Relaxed point defects in In2AsP (R3m)

Each is one defect in a periodic cell, named by the atoms that it adds and removes. Nearby atoms may have rearranged, and its site needn't be the most stable one. Unless it was free, the lattice is the bulk crystal's, which may come from another functional.

One interstitial P atom (As12In24P13, charge -1), loosely relaxed in r2SCAN:
49
Lattice="-8.4937 2.4519 -6.9374 -2.1234 -8.5817 -6.9374 -10.6171 1.226 6.9374" pbc="T T T"
P -10.615 -6.096 -11.284
In -10.519 -3.614 -10.6
As -10.654 -3.622 -7.991
As -6.427 -3.663 -7.926
As -4.232 -7.338 -7.83
As -14.81 -3.705 -7.777
As -8.449 -0.015 -7.843
In -8.632 -4.923 -6.954
In -4.306 -4.852 -6.962
In -16.958 -4.93 -6.909
In -14.785 -1.22 -6.943
In -10.554 -1.247 -6.9
In -8.501 2.427 -6.892
In -12.662 -4.903 -6.85
P -9.748 -4.581 -4.635
P -7.528 -4.372 -4.567
P -16.954 -4.795 -4.366
P -4.102 -4.836 -4.418
P -18.99 -1.257 -4.445
P -14.65 -1.208 -4.394
P -6.149 -0.971 -4.378
P -12.865 -4.982 -4.31
P -10.466 -1.191 -4.338
P -12.703 2.504 -4.336
In -12.543 -2.539 -3.567
In -4.168 -2.414 -3.558
In -16.793 -2.344 -3.592
In -10.826 -6.405 -3.458
In -14.96 -6.147 -3.535
In -8.206 -2.191 -3.487
In -14.768 1.209 -3.537
In -10.593 1.243 -3.542
In -6.315 1.412 -3.53
In -6.147 -6.113 -3.448
As -10.613 -6.194 -0.86
As -12.727 -2.456 -0.928
As -8.44 -2.463 -0.897
As -4.174 -2.431 -0.909
As -14.803 1.205 -0.902
As -10.565 1.241 -0.894
As -6.347 1.218 -0.887
In -10.601 -3.698 -0.063
In -16.936 -0.019 0.022
In -12.669 -0.01 0.021
In -8.469 -0.018 0.04
In -4.211 0.016 0.045
P -8.474 -0.17 2.589
P -12.664 -0.003 2.576
In -10.609 -1.322 3.391

One interstitial P atom (As12In24P13, charge -3), loosely relaxed in r2SCAN:
49
Lattice="-8.4937 2.4519 -6.9374 -2.1234 -8.5817 -6.9374 -10.6171 1.226 6.9374" pbc="T T T"
P -10.614 -6.129 -11.235
In -10.323 -3.715 -10.393
As -6.416 -3.703 -8.305
As -14.845 -3.658 -7.941
As -4.267 -7.277 -7.841
As -8.469 -7.22 -7.761
As -8.445 -0.045 -7.842
As -10.472 -3.733 -7.745
In -16.998 -4.933 -7.053
In -12.717 -4.851 -6.963
In -6.355 -1.446 -6.872
In -10.604 -1.236 -6.944
In -4.432 -4.77 -6.847
In -8.596 2.403 -6.841
In -8.42 -4.881 -6.517
P -6.48 -3.772 -5.239
P -16.95 -4.773 -4.51
P -18.974 -1.249 -4.512
P -14.613 -1.071 -4.548
P -12.877 -4.882 -4.396
P -10.487 -1.245 -4.377
P -12.689 2.574 -4.377
P -3.863 -4.976 -4.265
P -6.249 -0.898 -4.282
P -8.929 -5.164 -4.001
In -16.711 -2.288 -3.869
In -6.348 -5.9 -3.683
In -8.292 -2.577 -3.69
In -4.236 -2.458 -3.686
In -14.974 -6.103 -3.566
In -12.636 -2.431 -3.587
In -10.614 1.225 -3.564
In -14.801 1.324 -3.587
In -10.995 -6.329 -3.453
In -6.263 1.467 -3.479
As -8.475 -2.441 -1.007
As -4.173 -2.411 -1.016
As -14.885 1.168 -0.95
As -12.811 -2.432 -0.948
As -10.58 1.253 -0.924
As -10.742 -6.196 -0.835
In -10.656 -3.664 -0.116
In -6.305 -3.632 -0.141
In -12.701 0.029 -0.03
In -8.444 -0.002 -0.025
In -4.246 0.014 -0.008
P -8.548 -0.108 2.543
P -12.698 0.03 2.532
In -10.648 -1.324 3.369

One interstitial P atom (As12In24P13, charge +2, atomic moments summing to 0.5 μB), relaxed in r2SCAN:
49
Lattice="-8.4937 2.4519 -6.9374 -2.1234 -8.5817 -6.9374 -10.6171 1.226 6.9374" pbc="T T T"
P -10.641 -5.999 -11.26
In -10.614 -3.491 -10.454
As -14.845 -3.741 -7.888
As -6.38 -3.715 -7.907
As -8.646 0.128 -7.935
As -4.278 -7.312 -7.849
As -10.611 -3.691 -7.815
In -14.846 -1.322 -6.951
In -2.17 -8.458 -6.875
In -16.976 -4.923 -6.947
In -12.735 -4.91 -6.889
In -8.484 -4.935 -6.937
In -4.265 -4.889 -6.924
In -10.634 -1.361 -6.655
P -6.596 -1.08 -4.513
P -16.964 -4.926 -4.406
P -8.493 -4.885 -4.383
P -4.316 -4.902 -4.388
P -19.028 -1.252 -4.417
P -14.824 -1.23 -4.397
P -12.71 2.435 -4.392
P -12.733 -4.897 -4.347
P -10.653 -1.184 -4.179
In -4.63 -2.447 -3.779
In -6.412 -6.162 -3.585
In -16.927 -2.492 -3.604
In -6.392 1.337 -3.595
In -14.853 -6.097 -3.525
In -10.607 -6.079 -3.547
In -12.779 -2.47 -3.488
In -8.53 -2.472 -3.531
In -14.769 1.191 -3.546
In -10.594 1.313 -3.489
P -2.119 -2.627 -2.395
As -4.168 -2.426 -1.016
As -6.352 1.223 -0.974
As -10.61 -6.172 -0.923
As -12.711 -2.521 -0.863
As -8.417 -2.455 -0.911
As -14.889 1.196 -0.9
As -10.637 1.224 -0.842
In -17.075 -0.041 -0.141
In -8.457 0.014 -0.054
In -10.538 -3.726 -0.03
In -12.763 -0.078 0.001
In -4.245 0.017 -0.007
P -8.297 0.087 2.504
P -12.74 -0.033 2.735
In -10.28 -1.253 3.15

One interstitial P atom (As12In24P13, charge -2, atomic moments summing to 0.6 μB), loosely relaxed in r2SCAN:
49
Lattice="-8.4937 2.4519 -6.9374 -2.1234 -8.5817 -6.9374 -10.6171 1.226 6.9374" pbc="T T T"
P -10.596 -6.12 -11.256
In -10.371 -3.68 -10.467
As -6.387 -3.686 -8.158
As -4.246 -7.301 -7.86
As -14.845 -3.644 -7.92
As -8.448 -0.023 -7.86
As -10.523 -3.702 -7.804
In -16.986 -4.903 -7.023
In -12.728 -4.857 -6.973
In -4.35 -4.822 -6.887
In -6.348 -1.349 -6.894
In -10.587 -1.225 -6.946
In -8.559 2.418 -6.863
In -8.549 -4.939 -6.587
P -6.712 -3.89 -5.189
P -16.939 -4.754 -4.474
P -18.95 -1.257 -4.478
P -14.613 -1.077 -4.528
P -12.865 -4.87 -4.41
P -10.503 -1.225 -4.386
P -12.683 2.554 -4.385
P -3.954 -4.935 -4.313
P -6.251 -0.971 -4.317
P -8.912 -5.14 -3.972
In -16.684 -2.281 -3.757
In -4.2 -2.43 -3.651
In -14.954 -6.099 -3.58
In -6.364 -5.977 -3.642
In -8.361 -2.527 -3.646
In -12.629 -2.43 -3.579
In -10.595 1.24 -3.567
In -14.793 1.319 -3.581
In -11.003 -6.344 -3.497
In -6.253 1.428 -3.531
As -8.46 -2.444 -0.985
As -4.162 -2.403 -1.001
As -10.71 -6.184 -0.873
As -12.759 -2.441 -0.941
As -14.86 1.207 -0.944
As -10.582 1.25 -0.928
As -6.344 1.317 -0.868
In -10.616 -3.68 -0.088
In -6.289 -3.623 -0.124
In -12.699 0.021 -0.03
In -8.451 -0.005 -0.034
In -4.23 0.026 -0.01
P -8.528 -0.113 2.528
P -12.68 0.034 2.531
In -10.631 -1.32 3.357

One interstitial As atom (As13In24P12, charge +1), loosely relaxed in r2SCAN:
49
Lattice="-8.4937 2.4519 -6.9374 -2.1234 -8.5817 -6.9374 -10.6171 1.226 6.9374" pbc="T T T"
As -10.428 -6.138 -11.339
In -10.476 -3.465 -10.604
P -11.692 -5.79 -9.382
As -4.298 -7.353 -7.895
As -14.842 -3.7 -7.875
As -10.594 -3.701 -7.896
As -6.354 -3.683 -7.904
As -8.482 -0.035 -7.908
In -16.971 -4.906 -6.968
In -10.621 -1.235 -6.999
In -8.46 -4.898 -6.938
In -12.772 -4.861 -6.799
P -18.962 -1.153 -4.45
P -16.868 -4.904 -4.425
P -8.395 -4.907 -4.382
P -4.186 -4.892 -4.45
P -10.604 -1.321 -4.435
P -14.824 -1.24 -4.425
P -6.321 -1.245 -4.433
P -12.672 -4.927 -4.294
In -10.994 1.077 -3.784
In -14.805 -6.165 -3.583
In -6.24 -6.179 -3.572
In -10.502 -6.118 -3.563
In -16.918 -2.475 -3.596
In -12.74 -2.47 -3.573
In -8.421 -2.452 -3.593
In -4.215 -2.461 -3.631
In -14.971 1.189 -3.605
In -6.163 1.167 -3.588
As -8.448 -2.464 -0.969
As -4.235 -2.458 -0.99
As -14.886 1.242 -0.98
As -6.383 1.259 -0.979
As -10.599 -6.138 -0.924
As -12.708 -2.462 -0.95
As -10.529 1.201 -0.907
In -14.85 -3.673 -0.06
In -10.57 -3.674 -0.062
In -12.8 -0.013 -0.079
In -4.311 -0.006 -0.102
In -6.337 -3.695 -0.047
In -16.97 -0.015 -0.042
In -8.418 -0.047 0
P -4.447 0.019 2.441
P -12.712 0.002 2.487
P -8.512 0.037 2.538
In -10.607 -1.184 3.33
In -10.667 1.209 6.788

One interstitial As atom (As13In24P12, charge +3), relaxed in r2SCAN:
49
Lattice="-8.4937 2.4519 -6.9374 -2.1234 -8.5817 -6.9374 -10.6171 1.226 6.9374" pbc="T T T"
P -10.638 -6.137 -11.26
In -10.656 -3.695 -10.477
As -4.29 -7.333 -7.852
As -14.919 -3.659 -7.856
As -8.501 -0.036 -7.851
As -6.432 -3.712 -7.833
As -10.702 -3.638 -7.835
In -8.588 -4.958 -7.037
In -12.719 -4.975 -6.893
In -4.301 -4.905 -6.916
In -6.411 -1.269 -6.913
In -10.636 -1.199 -6.903
In -17.031 -5.073 -6.828
In -14.782 -1.177 -6.812
In -8.694 2.347 -6.843
P -12.861 -4.89 -4.366
P -4.242 -4.892 -4.373
P -10.673 -1.212 -4.363
P -6.361 -1.227 -4.373
P -12.761 2.407 -4.364
P -17.035 -4.916 -4.313
P -8.558 -4.935 -4.312
P -19.146 -1.257 -4.308
P -14.889 -1.235 -4.304
In -10.827 -6.247 -3.674
In -6.288 -6.193 -3.654
In -8.516 -2.343 -3.655
In -14.937 -6.176 -3.545
In -17.014 -2.466 -3.537
In -12.76 -2.452 -3.548
In -4.274 -2.466 -3.542
In -14.879 1.217 -3.546
In -10.636 1.221 -3.543
In -6.408 1.202 -3.547
As -8.61 -4.964 -1.79
As -10.68 -6.168 -0.932
As -8.509 -2.503 -0.917
As -12.825 -2.446 -0.925
As -4.244 -2.443 -0.916
As -14.906 1.146 -0.923
As -6.39 1.136 -0.902
As -10.69 1.193 -0.918
In -4.243 -0.019 0.034
In -8.556 0.06 0.045
In -10.784 -3.636 0.115
In -12.788 -0.026 0.051
P -8.546 -0.105 2.57
P -12.782 -0.021 2.589
In -10.695 -1.262 3.395

One interstitial As atom (As13In24P12, charge -1), loosely relaxed in r2SCAN:
49
Lattice="-8.4937 2.4519 -6.9374 -2.1234 -8.5817 -6.9374 -10.6171 1.226 6.9374" pbc="T T T"
P -10.516 -6.087 -11.346
In -10.65 -3.663 -10.447
As -8.459 -0.005 -7.876
As -4.222 -7.301 -7.783
As -14.883 -3.737 -7.825
As -10.627 -3.684 -7.82
As -6.399 -3.706 -7.791
In -10.663 -1.184 -7.023
In -16.987 -4.973 -6.923
In -12.742 -4.941 -6.896
In -8.515 -4.934 -6.9
In -6.406 -1.245 -6.887
In -4.274 -4.897 -6.833
In -15.029 -1.329 -6.788
P -16.984 -4.949 -4.363
P -10.657 -1.184 -4.419
P -12.669 2.386 -4.374
P -4.346 -5.004 -4.301
P -8.514 -4.93 -4.346
P -12.707 -4.843 -4.342
P -19.134 -1.254 -4.346
P -14.945 -1.295 -4.26
P -6.562 -1.246 -4.348
In -10.628 -6.154 -3.567
In -12.731 -2.425 -3.58
In -10.479 1.261 -3.636
In -6.444 -6.239 -3.535
In -14.862 -6.092 -3.507
In -17.054 -2.526 -3.484
In -8.643 -2.484 -3.545
In -14.738 1.163 -3.525
In -6.347 1.187 -3.529
In -4.671 -2.643 -3.449
As -2.533 -1.444 -2.998
As -10.504 1.248 -1.032
As -10.581 -6.147 -0.927
As -12.776 -2.506 -0.923
As -8.557 -2.471 -0.89
As -14.861 1.154 -0.878
As -6.333 1.202 -0.9
As -4.458 -2.559 -0.754
In -12.648 -0.03 -0.185
In -12.705 -7.349 -0.02
In -10.661 -3.706 0.031
In -4.21 -0.06 -0.016
In -8.46 -0.014 0.026
P -11.81 0.433 2.088
P -8.263 -0.017 2.575
In -10.384 -1.269 3.334

One interstitial As atom (As13In24P12, charge -3), loosely relaxed in r2SCAN:
49
Lattice="-8.4937 2.4519 -6.9374 -2.1234 -8.5817 -6.9374 -10.6171 1.226 6.9374" pbc="T T T"
P -10.545 -6.088 -11.334
In -10.623 -3.647 -10.474
As -8.411 0.288 -8.011
As -4.209 -7.187 -7.852
As -14.848 -3.802 -7.88
As -10.626 -3.738 -7.85
As -6.479 -3.611 -7.841
In -12.706 -5.034 -6.977
In -6.486 -1.137 -6.974
In -17.013 -4.86 -6.921
In -8.529 -4.912 -6.903
In -4.355 -4.792 -6.895
In -14.191 -1.533 -6.7
In -11.422 -1.656 -6.474
P -6.308 -1.205 -4.464
P -12.701 -4.863 -4.382
P -16.973 -4.85 -4.368
P -12.647 2.387 -4.44
P -8.437 -4.866 -4.346
P -4.256 -4.895 -4.35
P -19.157 -1.131 -4.333
P -14.895 -1.235 -4.235
P -10.49 -1.305 -4.136
In -6.359 -6.19 -3.582
In -14.818 -6.062 -3.556
In -10.571 -6.068 -3.555
In -14.826 1.25 -3.595
In -10.517 1.205 -3.595
In -4.104 -2.462 -3.473
In -17.061 -2.398 -3.538
In -6.32 1.208 -3.522
In -12.733 -2.418 -3.441
In -8.311 -2.449 -3.344
As -5.583 -1.972 -1.367
As -2.407 -2.225 -1.197
As -10.489 1.126 -0.961
As -14.915 1.293 -0.953
As -10.548 -5.947 -0.911
As -6.181 1.267 -0.875
As -12.85 -2.373 -0.822
As -8.337 -2.651 -0.705
In -4.004 -0.262 -0.08
In -8.297 -0.094 -0.113
In -12.728 0.135 -0.081
In -12.651 -7.145 -0.028
In -10.669 -3.472 0.036
P -12.689 0.116 2.451
P -8.377 0.098 2.461
In -10.516 -1.059 3.252

One interstitial As atom (As13In24P12, charge +2, atomic moments summing to 0.5 μB), relaxed in r2SCAN:
49
Lattice="-8.4937 2.4519 -6.9374 -2.1234 -8.5817 -6.9374 -10.6171 1.226 6.9374" pbc="T T T"
As -10.605 -6.148 -11.26
In -10.438 -3.389 -10.753
P -11.849 -5.405 -9.294
As -10.56 -3.886 -7.958
As -4.29 -7.297 -7.86
As -6.379 -3.661 -7.904
As -8.523 -0.044 -7.909
As -14.869 -3.664 -7.85
In -10.691 -1.293 -7.107
In -8.376 -5.027 -6.917
In -16.989 -4.899 -6.935
In -12.875 -4.837 -6.667
P -4.194 -4.842 -4.452
P -10.583 -1.512 -4.546
P -18.91 -1.115 -4.485
P -8.345 -5.003 -4.37
P -16.941 -4.905 -4.397
P -14.823 -1.237 -4.423
P -6.348 -1.224 -4.45
P -12.745 2.37 -4.413
P -12.693 -4.963 -4.203
In -10.774 0.873 -3.798
In -10.485 -6.157 -3.555
In -16.91 -2.474 -3.591
In -12.755 -2.478 -3.565
In -8.386 -2.542 -3.638
In -4.227 -2.406 -3.644
In -14.897 1.203 -3.626
In -6.256 1.175 -3.555
In -14.875 -6.164 -3.54
In -6.163 -6.245 -3.547
As -4.269 -2.452 -1.009
As -8.479 -2.439 -1.018
As -14.905 1.271 -0.992
As -10.547 1.278 -1.034
As -10.605 -6.143 -0.917
As -12.691 -2.378 -0.947
As -6.316 1.155 -0.944
In -10.58 -3.66 -0.101
In -14.842 -3.593 -0.065
In -16.987 0.01 -0.052
In -8.459 -0.012 -0.054
In -12.81 0.072 -0.05
In -6.383 -3.651 -0.038
In -4.213 -0.043 -0.008
P -12.708 0.024 2.501
P -8.472 0.027 2.495
In -10.578 -1.146 3.327
In -10.677 1.227 6.783

One interstitial As atom (As13In24P12, charge -2, atomic moments summing to 0.5 μB), loosely relaxed in r2SCAN:
49
Lattice="-8.4937 2.4519 -6.9374 -2.1234 -8.5817 -6.9374 -10.6171 1.226 6.9374" pbc="T T T"
P -10.564 -6.086 -11.341
In -10.627 -3.648 -10.465
As -8.362 0.284 -8.009
As -14.845 -3.834 -7.864
As -4.158 -7.141 -7.844
As -10.657 -3.728 -7.834
As -6.459 -3.631 -7.835
In -12.703 -5.062 -6.96
In -6.465 -1.168 -6.961
In -17.012 -4.909 -6.926
In -8.532 -4.908 -6.913
In -4.329 -4.761 -6.849
In -14.525 -1.484 -6.757
In -11.522 -1.592 -6.579
P -16.973 -4.874 -4.377
P -12.698 -4.881 -4.377
P -8.445 -4.887 -4.359
P -6.324 -1.215 -4.444
P -12.647 2.414 -4.397
P -4.253 -4.857 -4.304
P -19.136 -1.152 -4.323
P -14.87 -1.268 -4.236
P -10.575 -1.305 -4.209
In -6.352 -6.16 -3.563
In -10.569 -6.099 -3.564
In -14.818 1.235 -3.604
In -10.527 1.197 -3.599
In -6.345 1.218 -3.555
In -14.824 -6.069 -3.549
In -17.045 -2.434 -3.528
In -12.73 -2.465 -3.401
In -8.379 -2.454 -3.44
In -4.087 -2.414 -3.45
As -5.479 -1.865 -1.274
As -2.354 -2.152 -1.182
As -10.473 1.108 -0.966
As -14.904 1.251 -0.963
As -10.518 -5.975 -0.927
As -6.171 1.262 -0.916
As -8.378 -2.618 -0.779
As -12.809 -2.384 -0.798
In -8.266 -0.076 -0.108
In -12.71 0.126 -0.081
In -12.628 -7.148 -0.03
In -3.911 -0.175 -0.004
In -10.646 -3.537 0.054
P -12.678 0.116 2.452
P -8.37 0.067 2.454
In -10.516 -1.079 3.25

One interstitial In atom (As12In25P12, charge +3), relaxed in r2SCAN:
49
Lattice="-8.4937 2.4519 -6.9374 -2.1234 -8.5817 -6.9374 -10.6171 1.226 6.9374" pbc="T T T"
P -10.629 -6.134 -11.252
In -10.603 -3.683 -10.486
As -10.612 -3.741 -7.862
As -6.403 -3.689 -7.854
As -4.265 -7.288 -7.83
As -14.832 -3.672 -7.847
As -8.452 -0.043 -7.835
In -16.967 -4.86 -6.925
In -12.741 -4.909 -6.912
In -8.502 -4.913 -6.875
In -21.112 -4.831 -6.826
In -10.612 -1.388 -6.825
In -14.996 -1.294 -6.836
P -17.029 -4.862 -4.378
P -12.705 -4.877 -4.368
P -19.101 -1.278 -4.376
P -4.252 -4.96 -4.349
P -8.498 -4.907 -4.343
P -14.847 -1.214 -4.319
P -10.618 -1.225 -4.308
P -6.428 -1.196 -4.349
P -12.739 2.451 -4.3
In -14.874 -5.969 -3.655
In -10.616 -6.13 -3.563
In -4.389 -2.528 -3.615
In -16.965 -2.435 -3.551
In -6.4 -6.131 -3.539
In -8.513 -2.477 -3.542
In -12.734 -2.448 -3.538
In -14.86 1.23 -3.536
In -10.622 1.22 -3.532
In -6.369 1.249 -3.546
In -2.113 -1.206 -1.741
As -10.578 -6.106 -0.94
As -12.704 -2.468 -0.895
As -4.272 -2.471 -0.885
As -8.481 -2.425 -0.911
As -10.6 1.235 -0.893
As -14.857 1.269 -0.894
As -6.416 1.257 -0.923
In -12.729 0.006 -0.099
In -10.574 -3.682 0.017
In -8.496 0.003 0.026
In -14.858 -3.514 0.072
In -16.852 -0.061 0.071
In -4.381 0.079 0.122
P -12.755 -0.004 2.6
P -8.455 0.017 2.57
In -10.49 -1.309 3.281

One interstitial In atom (As12In25P12, charge +1), relaxed in r2SCAN:
49
Lattice="-8.4937 2.4519 -6.9374 -2.1234 -8.5817 -6.9374 -10.6171 1.226 6.9374" pbc="T T T"
P -10.648 -6.256 -11.38
In -10.621 -3.877 -10.587
As -4.257 -7.315 -7.872
As -14.866 -3.656 -7.858
As -6.369 -3.66 -7.874
As -8.512 0.026 -7.907
As -10.622 -3.661 -7.833
In -16.986 -4.879 -6.953
In -12.757 -4.863 -6.901
In -8.481 -4.871 -6.932
In -4.279 -4.889 -6.904
In -14.86 -1.225 -6.901
In -10.63 -1.212 -6.626
P -6.542 -1.136 -4.456
P -16.987 -4.88 -4.403
P -12.746 -4.885 -4.355
P -8.479 -4.854 -4.375
P -4.275 -4.888 -4.357
P -19.094 -1.201 -4.385
P -14.865 -1.203 -4.355
P -12.709 2.474 -4.376
P -10.675 -1.23 -4.14
In -4.482 -2.307 -3.665
In -14.873 -6.104 -3.575
In -6.388 -6.118 -3.56
In -16.982 -2.437 -3.578
In -6.341 1.276 -3.584
In -10.594 -6.029 -3.549
In -12.825 -2.478 -3.474
In -8.517 -2.462 -3.485
In -14.781 1.233 -3.549
In -10.653 1.253 -3.48
In -2.098 -3.607 -2.625
As -6.325 1.276 -0.967
As -10.614 -6.104 -0.923
As -12.765 -2.447 -0.859
As -8.468 -2.426 -0.87
As -4.26 -2.429 -0.901
As -14.861 1.252 -0.922
As -10.609 1.271 -0.862
In -12.755 -7.326 -0.064
In -17.003 0.024 -0.078
In -8.437 0.06 -0.068
In -10.611 -3.659 -0.006
In -12.747 0.02 -0.001
In -4.231 0.029 0.005
P -8.281 0.144 2.484
P -12.739 0.028 2.557
In -10.351 -1.055 3.205

One interstitial In atom (As12In25P12, charge +2, atomic moments summing to 0.6 μB), relaxed in r2SCAN:
49
Lattice="-8.4937 2.4519 -6.9374 -2.1234 -8.5817 -6.9374 -10.6171 1.226 6.9374" pbc="T T T"
P -10.603 -6.12 -11.265
In -10.606 -3.673 -10.479
As -10.611 -3.712 -7.853
As -4.233 -7.254 -7.812
As -14.858 -3.695 -7.838
As -6.412 -3.699 -7.838
As -8.405 -0.033 -7.813
In -16.975 -4.898 -6.919
In -12.739 -4.898 -6.926
In -8.512 -4.912 -6.876
In -21.116 -4.831 -6.845
In -15.009 -1.304 -6.84
In -10.608 -1.342 -6.835
P -17.019 -4.876 -4.373
P -12.705 -4.881 -4.379
P -19.105 -1.264 -4.372
P -8.499 -4.907 -4.339
P -4.256 -4.944 -4.335
P -14.872 -1.23 -4.313
P -10.622 -1.22 -4.313
P -6.415 -1.209 -4.336
P -12.738 2.449 -4.308
In -10.616 -6.131 -3.555
In -14.861 -6 -3.641
In -4.362 -2.513 -3.587
In -10.601 1.234 -3.554
In -6.398 -6.135 -3.53
In -12.746 -2.45 -3.544
In -8.516 -2.472 -3.532
In -16.983 -2.448 -3.53
In -14.866 1.221 -3.544
In -6.361 1.237 -3.54
In -2.137 -1.226 -1.757
As -10.569 -6.103 -0.928
As -12.719 -2.452 -0.909
As -8.512 -2.436 -0.903
As -14.853 1.247 -0.909
As -10.571 1.253 -0.926
As -6.398 1.25 -0.914
As -4.336 -2.5 -0.84
In -12.696 0.025 -0.105
In -10.61 -3.673 0.02
In -8.489 -0.001 0.012
In -14.859 -3.533 0.073
In -16.866 -0.06 0.07
In -4.343 0.071 0.109
P -12.745 0.001 2.521
P -8.458 0.017 2.559
In -10.509 -1.285 3.297

In in place of one P atom (As12In25P11, charge -2), loosely relaxed in r2SCAN:
48
Lattice="-8.4937 2.4519 -6.9374 -2.1234 -8.5817 -6.9374 -10.6171 1.226 6.9374" pbc="T T T"
In -10.644 -6.149 -11.313
In -10.552 -3.605 -10.484
As -4.285 -7.358 -7.939
As -14.853 -3.672 -7.863
As -6.351 -3.664 -7.877
As -8.515 -0.023 -7.933
As -10.605 -3.609 -7.816
In -17.006 -4.885 -6.97
In -12.715 -4.902 -6.959
In -8.484 -4.897 -6.975
In -4.26 -4.944 -6.918
In -14.857 -1.22 -6.929
In -10.606 -1.199 -6.853
In -6.413 -1.21 -6.917
P -16.913 -4.89 -4.421
P -12.719 -4.936 -4.399
P -8.418 -4.858 -4.414
P -4.229 -4.894 -4.359
P -19.059 -1.161 -4.422
P -14.863 -1.223 -4.37
P -6.349 -1.217 -4.36
P -10.679 -1.28 -4.304
P -12.819 2.426 -4.303
In -14.854 -6.134 -3.615
In -10.535 -6.08 -3.645
In -6.337 -6.138 -3.571
In -16.988 -2.45 -3.588
In -12.776 -2.512 -3.556
In -4.3 -2.485 -3.55
In -8.484 -2.416 -3.572
In -14.938 1.23 -3.558
In -10.708 1.175 -3.487
In -6.276 1.24 -3.538
As -10.596 -6.117 -1.039
As -12.76 -2.472 -0.91
As -8.484 -2.442 -0.926
As -4.237 -2.45 -0.892
As -14.891 1.221 -0.911
As -6.303 1.203 -0.873
As -10.681 1.191 -0.833
In -10.609 -3.703 -0.034
In -8.482 0.026 -0.021
In -12.79 -0.029 0.058
In -4.215 -0.009 0.084
P -8.514 0.038 2.539
P -12.788 -0.025 2.598
In -10.619 -1.21 3.328
In -10.617 1.235 6.825

In in place of one P atom (As12In25P11, charge -1, atomic moments summing to 0.6 μB), loosely relaxed in r2SCAN:
48
Lattice="-8.4937 2.4519 -6.9374 -2.1234 -8.5817 -6.9374 -10.6171 1.226 6.9374" pbc="T T T"
In -10.657 -6.15 -11.273
In -10.566 -3.559 -10.537
As -4.285 -7.34 -7.88
As -14.844 -3.67 -7.855
As -6.367 -3.676 -7.864
As -10.605 -3.646 -7.859
As -8.504 -0.038 -7.882
In -12.713 -4.915 -6.964
In -8.498 -4.907 -6.951
In -16.964 -4.905 -6.937
In -4.258 -4.903 -6.902
In -14.855 -1.218 -6.928
In -10.628 -1.234 -6.88
In -6.379 -1.233 -6.905
P -16.879 -4.89 -4.389
P -12.712 -4.947 -4.393
P -8.44 -4.873 -4.386
P -4.252 -4.872 -4.354
P -14.865 -1.223 -4.368
P -6.347 -1.244 -4.357
P -19.047 -1.137 -4.389
P -10.688 -1.319 -4.332
P -12.855 2.439 -4.33
In -14.821 -6.149 -3.585
In -10.552 -6.088 -3.6
In -6.344 -6.139 -3.561
In -12.79 -2.521 -3.555
In -16.982 -2.446 -3.572
In -8.49 -2.425 -3.562
In -10.771 1.135 -3.58
In -14.952 1.225 -3.557
In -6.242 1.215 -3.601
In -4.28 -2.468 -3.547
As -10.569 -6.105 -0.961
As -12.755 -2.466 -0.911
As -8.481 -2.438 -0.919
As -4.236 -2.444 -0.898
As -14.884 1.22 -0.911
As -10.658 1.203 -0.906
As -6.336 1.221 -0.922
In -10.607 -3.662 0
In -12.761 -0.013 0.025
In -8.49 0.03 -0.028
In -4.256 -0.004 0.059
P -8.518 0.051 2.543
P -12.769 -0.014 2.583
In -10.615 -1.179 3.35
In -10.609 1.232 6.745

In in place of one As atom (As11In25P12, charge -2), loosely relaxed in r2SCAN:
48
Lattice="-8.4937 2.4519 -6.9374 -2.1234 -8.5817 -6.9374 -10.6171 1.226 6.9374" pbc="T T T"
P -10.671 -6.165 -11.231
In -10.596 -3.685 -10.514
As -14.812 -3.672 -7.896
As -10.594 -3.725 -7.877
As -6.267 -3.623 -7.876
As -4.295 -7.406 -7.806
As -8.563 -0.028 -7.81
In -12.74 -4.925 -6.991
In -8.393 -4.853 -7.02
In -16.963 -4.821 -6.884
In -10.649 -1.292 -6.94
In -8.517 2.43 -6.856
P -12.767 -4.91 -4.458
P -8.461 -4.888 -4.49
P -4.232 -4.912 -4.39
P -10.635 -1.25 -4.378
P -14.853 -1.218 -4.398
P -6.364 -1.215 -4.393
P -12.768 2.446 -4.377
P -16.933 -4.919 -4.314
P -19.093 -1.181 -4.318
In -10.603 -6.122 -3.655
In -6.384 -6.117 -3.592
In -12.755 -2.492 -3.551
In -8.487 -2.474 -3.594
In -4.245 -2.456 -3.569
In -16.973 -2.447 -3.571
In -6.36 1.24 -3.577
In -14.829 -6.144 -3.51
In -14.906 1.236 -3.549
In -10.665 1.196 -3.532
In -10.655 -6.163 -0.989
As -8.466 -2.411 -0.961
As -12.676 -2.48 -0.907
As -4.242 -2.453 -0.927
As -10.685 1.186 -0.903
As -14.853 1.293 -0.906
As -6.393 1.259 -0.94
In -8.512 0.009 -0.054
In -14.803 -3.709 -0.022
In -10.533 -3.709 0.046
In -6.371 -3.675 -0.034
In -12.828 -0.053 -0.008
In -4.31 -0.001 -0.002
In -16.981 0.064 -0.025
P -8.511 -0.023 2.479
P -12.744 -0.004 2.568
In -10.611 -1.199 3.422
